Relaxed structures from a DFT study of the etch step *NbO + *Cl → NbOCl(g) (the Nb is an adatom, and takes Cl from the terrace) on Nb(110) with 3.3 Cl per nm² on its terrace

They can include metastable forms and reference structures, such as a clean host or a free molecule. Learned potentials proposed many of the starting structures, and made any amorphous part.

A slab (Cl4Nb65O), relaxed in r2SCAN+rVV10 with the first 32 atoms held:
70
Lattice="11.4108 0 0 -3.8036 10.7582 0 0 0 22.5" pbc="T T F"
Nb 0.951 1.345 6
Nb 3.804 1.345 6
Nb 6.656 1.345 6
Nb 9.509 1.345 6
Nb 0 4.034 6
Nb 2.853 4.034 6
Nb 5.705 4.034 6
Nb 8.558 4.034 6
Nb -0.951 6.724 6
Nb 1.902 6.724 6
Nb 4.755 6.724 6
Nb 7.607 6.724 6
Nb -1.902 9.413 6
Nb 0.951 9.413 6
Nb 3.804 9.413 6
Nb 6.656 9.413 6
Nb 0 0 8.329
Nb 2.853 0 8.329
Nb 5.705 0 8.329
Nb 8.558 0 8.329
Nb -0.951 2.69 8.329
Nb 1.902 2.69 8.329
Nb 4.755 2.69 8.329
Nb 7.607 2.69 8.329
Nb -1.902 5.379 8.329
Nb 0.951 5.379 8.329
Nb 3.804 5.379 8.329
Nb 6.656 5.379 8.329
Nb -2.853 8.069 8.329
Nb 0 8.069 8.329
Nb 2.853 8.069 8.329
Nb 5.705 8.069 8.329
Nb 0.942 1.338 10.647
Nb 2.844 4.039 10.554
Nb 5.746 4.004 10.63
Nb 8.56 4.047 10.624
Nb -0.046 4.068 10.609
Nb -1.875 9.432 10.646
Nb 0.937 9.413 10.603
Nb 3.795 9.402 10.636
Nb 3.838 1.333 10.66
Nb 6.699 1.328 10.697
Nb 9.513 1.333 10.702
Nb -0.968 6.745 10.709
Nb 1.854 6.741 10.666
Nb 4.747 6.727 10.681
Nb 7.615 6.738 10.702
Nb 6.667 9.4 10.658
Nb 1.835 2.741 12.76
Nb 3.807 5.349 12.804
Nb 2.82 8.096 12.917
Nb 1.947 10.58 12.927
Nb -3.747 10.71 12.925
Nb 4.837 2.627 12.959
Nb 7.704 2.752 12.976
Nb 10.427 2.769 12.968
Nb 0.907 5.344 12.996
Nb 6.678 5.286 12.976
Nb 9.444 5.353 13.005
Nb 5.686 8.125 12.959
Nb -2.803 8.205 12.984
Nb 0.009 8.159 12.995
Nb 4.778 10.65 13.009
Nb 2.89 0.143 13.058
O 3.257 1.946 14.23
Nb 3.006 3.98 14.713
Cl 10.049 1.026 14.823
Cl 6.485 1.402 14.78
Cl -0.577 6.498 14.844
Cl 7.23 7.023 14.798

A slab (Cl4Nb65O), relaxed in r2SCAN+rVV10 with the first 32 atoms held:
70
Lattice="11.4108 0 0 -3.8036 10.7582 0 0 0 22.5" pbc="T T F"
Nb 0.951 1.345 6
Nb 3.804 1.345 6
Nb 6.656 1.345 6
Nb 9.509 1.345 6
Nb 0 4.034 6
Nb 2.853 4.034 6
Nb 5.705 4.034 6
Nb 8.558 4.034 6
Nb -0.951 6.724 6
Nb 1.902 6.724 6
Nb 4.755 6.724 6
Nb 7.607 6.724 6
Nb -1.902 9.413 6
Nb 0.951 9.413 6
Nb 3.804 9.413 6
Nb 6.656 9.413 6
Nb 0 0 8.329
Nb 2.853 0 8.329
Nb 5.705 0 8.329
Nb 8.558 0 8.329
Nb -0.951 2.69 8.329
Nb 1.902 2.69 8.329
Nb 4.755 2.69 8.329
Nb 7.607 2.69 8.329
Nb -1.902 5.379 8.329
Nb 0.951 5.379 8.329
Nb 3.804 5.379 8.329
Nb 6.656 5.379 8.329
Nb -2.853 8.069 8.329
Nb 0 8.069 8.329
Nb 2.853 8.069 8.329
Nb 5.705 8.069 8.329
Nb 0.914 1.346 10.61
Nb 9.519 1.356 10.602
Nb 2.841 4.032 10.554
Nb 5.748 3.993 10.607
Nb 8.555 4.048 10.633
Nb -0.045 4.066 10.641
Nb 3.808 1.327 10.663
Nb 6.69 1.322 10.651
Nb -0.962 6.739 10.711
Nb 1.855 6.742 10.65
Nb 4.768 6.724 10.684
Nb 7.631 6.725 10.706
Nb -1.879 9.433 10.667
Nb 0.949 9.433 10.708
Nb 3.791 9.396 10.699
Nb 6.652 9.388 10.672
Nb 11.377 0.043 12.846
Nb 1.792 2.736 12.777
Nb 3.857 5.356 12.77
Nb 4.818 2.596 12.901
Nb 7.706 2.639 12.891
Nb 10.4 2.725 12.898
Nb -2.833 8.191 12.945
Nb 8.609 0.027 12.951
Nb 6.688 5.257 12.99
Nb 0.971 5.364 13.024
Nb 9.469 5.359 13.026
Nb 2.807 8.014 12.965
Nb 5.721 8.056 13.032
Nb 1.991 10.719 13.011
Nb 2.828 0.165 13.078
Nb -0.04 8.115 13.098
O 3.27 2.118 14.236
Nb 3.158 4.104 14.729
Cl 7.368 6.928 14.805
Cl 4.116 9.186 14.822
Cl -0.483 6.352 14.918
Cl 0.496 9.88 14.938

A slab (Cl4Nb65O), relaxed in r2SCAN+rVV10 with the first 32 atoms held:
70
Lattice="11.4108 0 0 -3.8036 10.7582 0 0 0 22.5" pbc="T T F"
Nb 0.951 1.345 6
Nb 3.804 1.345 6
Nb 6.656 1.345 6
Nb 9.509 1.345 6
Nb 0 4.034 6
Nb 2.853 4.034 6
Nb 5.705 4.034 6
Nb 8.558 4.034 6
Nb -0.951 6.724 6
Nb 1.902 6.724 6
Nb 4.755 6.724 6
Nb 7.607 6.724 6
Nb -1.902 9.413 6
Nb 0.951 9.413 6
Nb 3.804 9.413 6
Nb 6.656 9.413 6
Nb 0 0 8.329
Nb 2.853 0 8.329
Nb 5.705 0 8.329
Nb 8.558 0 8.329
Nb -0.951 2.69 8.329
Nb 1.902 2.69 8.329
Nb 4.755 2.69 8.329
Nb 7.607 2.69 8.329
Nb -1.902 5.379 8.329
Nb 0.951 5.379 8.329
Nb 3.804 5.379 8.329
Nb 6.656 5.379 8.329
Nb -2.853 8.069 8.329
Nb 0 8.069 8.329
Nb 2.853 8.069 8.329
Nb 5.705 8.069 8.329
Nb 2.854 4.049 10.636
Nb -0.951 6.722 10.598
Nb 4.77 6.733 10.565
Nb 7.661 6.692 10.623
Nb 1.852 6.75 10.631
Nb 6.68 9.393 10.616
Nb 6.671 1.326 10.664
Nb 9.507 1.34 10.721
Nb 0.934 1.36 10.681
Nb 3.792 1.356 10.675
Nb -0.018 4.019 10.674
Nb 5.748 4.003 10.67
Nb 8.563 4.02 10.693
Nb -1.908 9.43 10.661
Nb 0.912 9.434 10.693
Nb 3.787 9.429 10.673
Nb 3.778 5.399 12.782
Nb 5.819 8.002 12.782
Nb 4.755 2.69 12.873
Nb 0.895 5.451 12.904
Nb -2.782 8.024 12.855
Nb 2.812 8.124 12.908
Nb 7.558 10.686 12.937
Nb 2.772 0.077 13.013
Nb 5.596 0.125 13.048
Nb 10.455 2.646 12.951
Nb 1.902 2.764 12.968
Nb -1.802 5.389 12.97
Nb 6.686 5.369 13.033
Nb -0.096 8.084 12.985
Nb 7.625 2.618 13.061
Nb 4.768 10.568 13.086
O 4.324 8.642 14.24
Nb 4.507 6.647 14.741
Cl 0.926 1.329 14.807
Cl 8.317 4.289 14.863
Cl 0.428 9.697 14.882
Cl 7.152 0.919 14.955

A slab (Cl4Nb65O, net moment 0.7 μB), relaxed in r2SCAN+rVV10 with the first 32 atoms held:
70
Lattice="11.4108 0 0 -3.8036 10.7582 0 0 0 22.5" pbc="T T F"
Nb 0.951 1.345 6
Nb 3.804 1.345 6
Nb 6.656 1.345 6
Nb 9.509 1.345 6
Nb 0 4.034 6
Nb 2.853 4.034 6
Nb 5.705 4.034 6
Nb 8.558 4.034 6
Nb -0.951 6.724 6
Nb 1.902 6.724 6
Nb 4.755 6.724 6
Nb 7.607 6.724 6
Nb -1.902 9.413 6
Nb 0.951 9.413 6
Nb 3.804 9.413 6
Nb 6.656 9.413 6
Nb 0 0 8.329
Nb 2.853 0 8.329
Nb 5.705 0 8.329
Nb 8.558 0 8.329
Nb -0.951 2.69 8.329
Nb 1.902 2.69 8.329
Nb 4.755 2.69 8.329
Nb 7.607 2.69 8.329
Nb -1.902 5.379 8.329
Nb 0.951 5.379 8.329
Nb 3.804 5.379 8.329
Nb 6.656 5.379 8.329
Nb -2.853 8.069 8.329
Nb 0 8.069 8.329
Nb 2.853 8.069 8.329
Nb 5.705 8.069 8.329
Nb 0.938 1.334 10.645
Nb 2.845 4.04 10.566
Nb 5.74 4.01 10.626
Nb 8.556 4.045 10.624
Nb -0.045 4.064 10.612
Nb -1.875 9.428 10.643
Nb 0.936 9.41 10.603
Nb 3.792 9.4 10.635
Nb 3.837 1.333 10.659
Nb 6.695 1.33 10.696
Nb 9.509 1.335 10.701
Nb -0.967 6.739 10.71
Nb 1.86 6.736 10.669
Nb 4.75 6.729 10.674
Nb 7.616 6.736 10.699
Nb 6.669 9.403 10.657
Nb 1.827 2.728 12.762
Nb 3.797 5.343 12.82
Nb 2.82 8.086 12.91
Nb 5.681 8.118 12.943
Nb 1.945 10.583 12.922
Nb -3.75 10.705 12.921
Nb 4.815 2.641 12.963
Nb 7.691 2.752 12.972
Nb 10.424 2.765 12.972
Nb 0.907 5.335 13.008
Nb 6.663 5.283 12.972
Nb 9.442 5.344 13.004
Nb -2.806 8.198 12.979
Nb 0.004 8.156 12.996
Nb 4.773 10.648 13.002
Nb 2.887 0.131 13.052
O 3.253 1.923 14.232
Cl 10.041 1.016 14.823
Cl 6.463 1.411 14.778
Nb 2.932 3.939 14.758
Cl -0.585 6.496 14.846
Cl 7.225 7.018 14.791

A slab (Cl3Nb64), relaxed in r2SCAN+rVV10 with the first 32 atoms held:
67
Lattice="11.4108 0 0 -3.8036 10.7582 0 0 0 22.5" pbc="T T F"
Nb 0.951 1.345 6
Nb 3.804 1.345 6
Nb 6.656 1.345 6
Nb 9.509 1.345 6
Nb 0 4.034 6
Nb 2.853 4.034 6
Nb 5.705 4.034 6
Nb 8.558 4.034 6
Nb -0.951 6.724 6
Nb 1.902 6.724 6
Nb 4.755 6.724 6
Nb 7.607 6.724 6
Nb -1.902 9.413 6
Nb 0.951 9.413 6
Nb 3.804 9.413 6
Nb 6.656 9.413 6
Nb 0 0 8.329
Nb 2.853 0 8.329
Nb 5.705 0 8.329
Nb 8.558 0 8.329
Nb -0.951 2.69 8.329
Nb 1.902 2.69 8.329
Nb 4.755 2.69 8.329
Nb 7.607 2.69 8.329
Nb -1.902 5.379 8.329
Nb 0.951 5.379 8.329
Nb 3.804 5.379 8.329
Nb 6.656 5.379 8.329
Nb -2.853 8.069 8.329
Nb 0 8.069 8.329
Nb 2.853 8.069 8.329
Nb 5.705 8.069 8.329
Nb 0.007 4.039 10.629
Nb 2.836 4.043 10.637
Nb 5.678 4.027 10.632
Nb 1.896 6.728 10.648
Nb -1.871 9.422 10.61
Nb 0.948 9.401 10.606
Nb 0.951 1.339 10.667
Nb 9.502 1.336 10.73
Nb 3.809 1.355 10.675
Nb 6.665 1.354 10.71
Nb 8.572 4.042 10.655
Nb -0.951 6.713 10.656
Nb 4.752 6.741 10.671
Nb 7.612 6.716 10.689
Nb 3.79 9.419 10.655
Nb 6.671 9.403 10.694
Nb 1.898 2.706 12.859
Nb 4.702 2.765 12.941
Nb 7.607 2.796 12.946
Nb -1.862 5.337 12.938
Nb 6.589 5.309 12.92
Nb 0.919 5.363 12.897
Nb 3.75 5.397 12.873
Nb -2.758 8.124 12.931
Nb 0.026 8.059 12.87
Nb 2.836 8.11 12.895
Nb 5.699 8.095 12.908
Nb -3.714 10.696 12.925
Nb -0.927 10.731 12.866
Nb 1.869 10.695 12.936
Nb -0.932 2.745 12.963
Nb 4.744 10.659 12.996
Cl 7.632 6.706 14.745
Cl 9.979 1.026 14.8
Cl 6.296 1.587 14.772

A slab (Cl4Nb65O), relaxed in r2SCAN+rVV10 with the first 32 atoms held:
70
Lattice="11.4108 0 0 -3.8036 10.7582 0 0 0 22.5" pbc="T T F"
Nb 0.951 1.345 6
Nb 3.804 1.345 6
Nb 6.656 1.345 6
Nb 9.509 1.345 6
Nb 0 4.034 6
Nb 2.853 4.034 6
Nb 5.705 4.034 6
Nb 8.558 4.034 6
Nb -0.951 6.724 6
Nb 1.902 6.724 6
Nb 4.755 6.724 6
Nb 7.607 6.724 6
Nb -1.902 9.413 6
Nb 0.951 9.413 6
Nb 3.804 9.413 6
Nb 6.656 9.413 6
Nb 0 0 8.329
Nb 2.853 0 8.329
Nb 5.705 0 8.329
Nb 8.558 0 8.329
Nb -0.951 2.69 8.329
Nb 1.902 2.69 8.329
Nb 4.755 2.69 8.329
Nb 7.607 2.69 8.329
Nb -1.902 5.379 8.329
Nb 0.951 5.379 8.329
Nb 3.804 5.379 8.329
Nb 6.656 5.379 8.329
Nb -2.853 8.069 8.329
Nb 0 8.069 8.329
Nb 2.853 8.069 8.329
Nb 5.705 8.069 8.329
Nb 6.639 1.321 10.642
Nb 0.955 1.365 10.618
Nb 1.91 6.709 10.583
Nb 4.799 6.691 10.6
Nb -0.979 6.75 10.615
Nb -1.951 9.419 10.642
Nb 3.821 9.419 10.643
Nb 3.805 1.348 10.71
Nb 9.5 1.352 10.662
Nb -0.001 4.046 10.694
Nb 2.89 4.006 10.707
Nb 5.735 4.022 10.659
Nb 8.562 4.026 10.681
Nb 7.61 6.721 10.666
Nb 0.935 9.437 10.661
Nb 6.641 9.421 10.682
Nb 2.961 8.045 12.783
Nb 2.691 0.054 12.949
Nb -0.946 2.686 12.92
Nb 6.698 5.339 12.928
Nb 0.922 5.43 12.905
Nb -0.044 8.134 12.893
Nb 8.509 8.115 12.918
Nb 4.715 10.744 12.943
Nb 0.009 0.101 12.969
Nb 1.838 2.637 12.989
Nb 7.555 2.577 12.961
Nb 4.879 2.659 12.99
Nb 3.94 5.353 12.958
Nb -1.873 5.524 12.981
Nb 5.714 7.948 12.99
Nb 1.92 10.659 13.075
O 1.451 8.841 14.223
Cl 8.794 3.871 14.767
Nb 1.86 6.916 14.771
Cl 6.346 9.629 14.8
Cl 4.064 1.077 14.854
Cl 2.433 4.413 14.918

A slab (Cl4Nb65O), relaxed in r2SCAN+rVV10 with the first 32 atoms held:
70
Lattice="11.4108 0 0 -3.8036 10.7582 0 0 0 22.5" pbc="T T F"
Nb 0.951 1.345 6
Nb 3.804 1.345 6
Nb 6.656 1.345 6
Nb 9.509 1.345 6
Nb 0 4.034 6
Nb 2.853 4.034 6
Nb 5.705 4.034 6
Nb 8.558 4.034 6
Nb -0.951 6.724 6
Nb 1.902 6.724 6
Nb 4.755 6.724 6
Nb 7.607 6.724 6
Nb -1.902 9.413 6
Nb 0.951 9.413 6
Nb 3.804 9.413 6
Nb 6.656 9.413 6
Nb 0 0 8.329
Nb 2.853 0 8.329
Nb 5.705 0 8.329
Nb 8.558 0 8.329
Nb -0.951 2.69 8.329
Nb 1.902 2.69 8.329
Nb 4.755 2.69 8.329
Nb 7.607 2.69 8.329
Nb -1.902 5.379 8.329
Nb 0.951 5.379 8.329
Nb 3.804 5.379 8.329
Nb 6.656 5.379 8.329
Nb -2.853 8.069 8.329
Nb 0 8.069 8.329
Nb 2.853 8.069 8.329
Nb 5.705 8.069 8.329
Nb 6.656 1.34 10.639
Nb 9.51 1.334 10.649
Nb 0.96 1.367 10.644
Nb -0.018 4.028 10.64
Nb 5.727 4.016 10.586
Nb -1 6.743 10.635
Nb 1.903 6.739 10.591
Nb 4.804 6.703 10.638
Nb -1.92 9.444 10.627
Nb 3.801 1.343 10.705
Nb 2.864 4.014 10.653
Nb 8.567 4.039 10.656
Nb 7.608 6.733 10.692
Nb 0.92 9.437 10.699
Nb 3.8 9.4 10.703
Nb 6.653 9.408 10.71
Nb 0.852 5.386 12.796
Nb 8.511 0.025 12.938
Nb -0.958 2.725 12.866
Nb 4.906 2.664 12.948
Nb 7.62 2.668 12.877
Nb 3.863 5.293 12.89
Nb 2.898 8.032 12.895
Nb -0.103 8.103 12.938
Nb 2.725 0.022 12.992
Nb 0.047 0.066 12.961
Nb 5.742 0.055 12.987
Nb 6.681 5.252 12.96
Nb 9.481 5.41 12.984
Nb 5.693 7.966 13.043
Nb -2.82 8.154 12.965
Nb 1.899 2.782 13.067
O 2.365 4.6 14.228
Cl 3.568 1.593 14.849
Nb 2.01 6.528 14.776
Cl 7.826 6.568 14.825
Cl 6.194 9.777 14.817
Cl 1.405 9.012 14.927

A slab (Cl4Nb65O), relaxed in r2SCAN+rVV10 with the first 32 atoms held:
70
Lattice="11.4108 0 0 -3.8036 10.7582 0 0 0 22.5" pbc="T T F"
Nb 0.951 1.345 6
Nb 3.804 1.345 6
Nb 6.656 1.345 6
Nb 9.509 1.345 6
Nb 0 4.034 6
Nb 2.853 4.034 6
Nb 5.705 4.034 6
Nb 8.558 4.034 6
Nb -0.951 6.724 6
Nb 1.902 6.724 6
Nb 4.755 6.724 6
Nb 7.607 6.724 6
Nb -1.902 9.413 6
Nb 0.951 9.413 6
Nb 3.804 9.413 6
Nb 6.656 9.413 6
Nb 0 0 8.329
Nb 2.853 0 8.329
Nb 5.705 0 8.329
Nb 8.558 0 8.329
Nb -0.951 2.69 8.329
Nb 1.902 2.69 8.329
Nb 4.755 2.69 8.329
Nb 7.607 2.69 8.329
Nb -1.902 5.379 8.329
Nb 0.951 5.379 8.329
Nb 3.804 5.379 8.329
Nb 6.656 5.379 8.329
Nb -2.853 8.069 8.329
Nb 0 8.069 8.329
Nb 2.853 8.069 8.329
Nb 5.705 8.069 8.329
Nb 0.968 1.364 10.639
Nb -0.038 3.992 10.597
Nb 2.854 4.011 10.62
Nb 8.573 4.039 10.612
Nb 4.774 6.74 10.585
Nb 1.917 6.755 10.605
Nb 3.842 1.328 10.679
Nb 6.657 1.324 10.708
Nb 9.499 1.331 10.672
Nb 5.756 4.013 10.667
Nb 7.599 6.748 10.668
Nb -1.003 6.76 10.711
Nb -1.916 9.432 10.679
Nb 0.941 9.377 10.659
Nb 3.815 9.408 10.694
Nb 6.643 9.439 10.683
Nb 0.838 5.286 12.703
Nb 2.877 0.006 12.841
Nb 3.869 5.347 12.837
Nb 10.436 2.691 12.932
Nb 6.763 5.338 12.853
Nb 5.609 8.011 12.932
Nb 0.011 0.118 12.959
Nb 4.804 2.673 13.023
Nb 7.695 2.701 12.974
Nb 1.937 2.765 12.996
Nb 9.379 5.395 13.013
Nb 2.829 7.963 12.984
Nb 8.476 8.185 13.003
Nb 1.878 10.675 12.957
Nb 4.77 10.737 13.004
Nb -0.021 8.1 13.132
O 3.368 3.706 14.262
Cl 6.887 1.146 14.819
Nb 2.217 5.371 14.764
Cl 6.635 9.411 14.779
Cl -1.648 7.069 14.901
Cl 1.66 7.743 15.358
